Relaxed structures: Pm-3n V3Sb(110) on Pnnm PtGe2(110)

3 cells of V3Sb(110) on 4 of PtGe2(110), with [1-11] along [1-10]; the film is strained by −0.1% and −2.0% in the plane and +0.9% along its normal. The learned potential PET-MAD placed the film on the substrate, for up to three pairs of terminations. DFT then relaxed up to 6 Å on each side of the interface, with the rest of the substrate held and the rest of the film rigid, and the same atoms of each slab alone.

The interface (48 Ge, 24 Pt, 24 Sb and 72 V atoms), relaxed in r2SCAN+rVV10:
168
Lattice="0 8.4735 0 -11.7541 0 0 0 0 38.4" pbc="T T F"
Ge -11.752 5.331 6.583
Ge -8.814 5.331 6.583
Ge -5.875 5.331 6.583
Ge -2.937 5.331 6.583
Ge -10.284 1.192 7.323
Ge -7.345 1.192 7.323
Ge -4.407 1.192 7.323
Ge -1.468 1.192 7.323
Pt -10.283 3.556 8.004
Pt -7.345 3.556 8.004
Pt -4.406 3.556 8.004
Pt -1.468 3.556 8.004
Pt -8.817 7.73 8.004
Pt -5.878 7.73 8.004
Pt -2.939 7.73 8.004
Pt -0.001 7.73 8.004
Ge -10.286 5.91 8.955
Ge -7.347 5.91 8.955
Ge -4.409 5.91 8.955
Ge -1.47 5.91 8.955
Ge -8.815 2.859 9.925
Ge -5.877 2.859 9.925
Ge -2.938 2.859 9.925
Ge 0 2.859 9.925
Ge -11.753 0.401 10.25
Ge -8.814 0.401 10.25
Ge -5.876 0.401 10.25
Ge -2.937 0.401 10.25
Ge -10.285 5.796 11.422
Ge -7.346 5.796 11.422
Ge -4.408 5.796 11.422
Ge -1.469 5.796 11.422
Pt -8.816 3.914 12.208
Pt -5.877 3.914 12.208
Pt -2.939 3.914 12.208
Pt 0 3.914 12.208
Pt -10.285 8.151 12.208
Pt -7.346 8.151 12.208
Pt -4.408 8.151 12.208
Pt -1.469 8.151 12.208
Ge -7.351 2.014 12.996
Ge -4.396 2.029 13.042
Ge -10.304 2.017 13.075
Ge -1.479 2.017 13.081
Ge -8.801 7.414 14.202
Ge -11.742 7.598 14.167
Ge -0.232 5.123 14.339
Ge -5.89 7.551 14.272
Ge -2.938 7.576 14.263
Ge -3.019 5.078 14.416
Ge -5.806 5.05 14.464
Ge -8.797 4.855 14.575
Ge -7.295 1.864 15.43
Ge -4.375 2.013 15.529
Ge -10.668 1.598 15.581
Ge -1.452 1.874 15.644
Pt -10.697 4.124 16.091
Pt -1.652 4.233 16.315
Pt -8.911 0.124 16.384
Pt -7.025 4.188 16.385
Pt -5.812 0.221 16.51
Pt -4.327 4.36 16.463
Pt -2.917 0.195 16.688
Ge -10.45 6.371 17.175
Ge -1.615 6.569 17.225
Ge -8.969 3.565 17.56
Pt -0.148 0.081 17.797
Ge -4.336 6.808 17.845
Ge -7.858 5.839 18.15
Ge -7.844 1.273 18.324
Ge -4.129 2.719 18.281
Ge -0.204 4.052 18.313
V -10.343 1.918 18.68
V -1.722 1.973 18.699
V -5.619 4.767 18.77
V -2.729 4.875 18.751
V -9.448 7.755 18.922
V -6.436 7.759 18.89
V -2.171 7.686 19.517
V -4.117 0.557 19.557
V -0.151 6.38 19.575
V -7.919 3.496 19.736
V -9.919 4.966 19.661
V -6.001 2.038 19.832
V -11.433 0.645 20.41
V -4.582 6.297 20.409
V -0.748 3.399 20.543
V -8.509 0.602 20.615
V -3.518 3.493 20.554
V -7.494 6.322 20.58
Sb -2.094 5.624 21.35
Sb -2.161 1.291 21.359
Sb -9.979 2.759 21.352
Sb -5.992 4.215 21.446
Sb -9.99 6.99 21.45
Sb -6.019 8.396 21.474
V -7.489 2.083 22.289
V -4.585 2.05 22.281
V -11.421 4.859 22.272
V -8.505 4.867 22.273
V -3.573 7.676 22.263
V -0.676 7.726 22.265
V -9.971 0.657 23.12
V -0.179 2.05 23.133
V -2.122 3.467 23.086
V -6.035 6.29 23.147
V -4.043 4.885 23.163
V -8.01 7.701 23.174
V -5.522 0.644 24.034
V -2.627 0.637 23.988
V -9.462 3.46 23.994
V -6.545 3.464 24.022
V -10.479 6.284 24.013
V -1.618 6.287 23.98
Sb -8.001 1.346 24.879
Sb -4.082 2.759 24.879
Sb -0.165 4.17 24.879
Sb -8 5.583 24.879
Sb -4.083 6.995 24.879
Sb -0.164 8.408 24.879
V -1.628 2.045 25.768
V -10.455 2.06 25.766
V -5.546 4.87 25.768
V -2.619 4.884 25.766
V -9.464 7.694 25.768
V -6.537 7.709 25.766
V -4.083 0.641 26.613
V -6.042 2.052 26.638
V -8.002 3.465 26.613
V -9.96 4.877 26.638
V -0.165 6.29 26.613
V -2.124 7.701 26.638
V -11.418 0.639 27.484
V -8.502 0.642 27.485
V -3.582 3.464 27.484
V -0.666 3.466 27.485
V -7.5 6.288 27.484
V -4.584 6.291 27.485
Sb -2.125 1.344 28.344
Sb -9.96 2.76 28.344
Sb -6.043 4.168 28.344
Sb -2.124 5.585 28.344
Sb -9.961 6.993 28.344
Sb -6.042 8.409 28.344
V -4.605 2.024 29.279
V -7.482 2.083 29.28
V -8.523 4.849 29.279
V -11.4 4.907 29.28
V -3.564 7.732 29.28
V -0.687 7.673 29.279
V -9.959 0.639 30.039
V -2.123 3.463 30.039
V -6.041 6.288 30.039
V -0.166 2.051 30.072
V -4.084 4.876 30.072
V -8.002 7.7 30.072
V -5.58 0.601 30.934
V -2.585 0.681 30.932
V -9.498 3.425 30.934
V -6.503 3.505 30.932
V -1.662 6.25 30.934
V -10.422 6.33 30.932
Sb -8.018 1.337 31.869
Sb -4.064 2.764 31.871
Sb -0.182 4.162 31.869
Sb -7.982 5.588 31.871
Sb -4.1 6.986 31.869
Sb -0.146 8.412 31.871

The strained slab of Pm-3n V3Sb(110) alone (24 Sb and 72 V atoms), relaxed in r2SCAN+rVV10:
96
Lattice="0 8.4735 0 -11.7541 0 0 0 0 26.88" pbc="T T F"
V -1.757 1.924 6.939
V -10.38 2.163 6.94
V -5.681 4.756 6.94
V -2.536 4.98 6.942
V -9.597 7.579 6.937
V -6.472 7.819 6.941
V -4.12 0.65 7.806
V -6.085 2.06 7.819
V -8.04 3.472 7.805
V -10.003 4.884 7.819
V -0.204 6.3 7.804
V -2.168 7.711 7.819
V -8.558 0.618 8.284
V -11.439 0.675 8.284
V -0.726 3.446 8.287
V -3.602 3.5 8.289
V -7.517 6.321 8.287
V -4.642 6.267 8.288
Sb -2.131 1.392 9.494
Sb -10.03 2.728 9.492
Sb -6.05 4.215 9.494
Sb -2.192 5.554 9.493
Sb -9.967 7.04 9.492
Sb -6.111 8.377 9.492
V -4.632 2.044 10.314
V -7.529 2.075 10.313
V -11.446 4.899 10.313
V -8.551 4.868 10.314
V -3.61 7.724 10.312
V -0.713 7.694 10.315
V -9.998 0.647 11.189
V -0.202 2.06 11.233
V -2.162 3.473 11.188
V -4.121 4.885 11.231
V -6.08 6.297 11.188
V -8.039 7.709 11.232
V -2.676 0.633 12.042
V -5.566 0.663 12.041
V -9.484 3.488 12.04
V -6.594 3.457 12.042
V -10.512 6.282 12.041
V -1.648 6.313 12.04
Sb -8.039 1.354 12.923
Sb -4.121 2.767 12.922
Sb -0.203 4.178 12.923
Sb -8.039 5.591 12.922
Sb -4.121 7.003 12.923
Sb -0.203 8.415 12.922
V -10.494 2.067 13.809
V -1.666 2.053 13.811
V -5.584 4.878 13.811
V -2.658 4.892 13.809
V -9.502 7.702 13.811
V -6.576 7.717 13.809
V -4.122 0.649 14.656
V -6.08 2.06 14.681
V -8.04 3.473 14.656
V -9.998 4.885 14.681
V -0.204 6.298 14.656
V -2.162 7.709 14.681
V -11.457 0.647 15.527
V -8.54 0.649 15.528
V -3.621 3.471 15.527
V -0.704 3.474 15.528
V -7.539 6.296 15.527
V -4.622 6.298 15.528
Sb -2.164 1.352 16.387
Sb -9.998 2.768 16.387
Sb -6.082 4.176 16.387
Sb -2.162 5.593 16.387
Sb -10 7.001 16.387
Sb -6.08 8.417 16.387
V -4.643 2.032 17.323
V -7.52 2.091 17.324
V -11.438 4.915 17.324
V -8.561 4.857 17.323
V -3.602 7.74 17.324
V -0.725 7.681 17.323
V -9.997 0.647 18.082
V -0.204 2.059 18.115
V -2.161 3.471 18.082
V -4.122 4.883 18.115
V -6.079 6.296 18.082
V -8.04 7.708 18.115
V -5.619 0.609 18.977
V -2.624 0.689 18.976
V -9.537 3.433 18.977
V -6.542 3.513 18.976
V -10.46 6.338 18.976
V -1.701 6.258 18.977
Sb -8.056 1.345 19.912
Sb -4.102 2.771 19.914
Sb -0.22 4.169 19.912
Sb -8.02 5.596 19.914
Sb -4.138 6.994 19.912
Sb -0.184 8.42 19.914
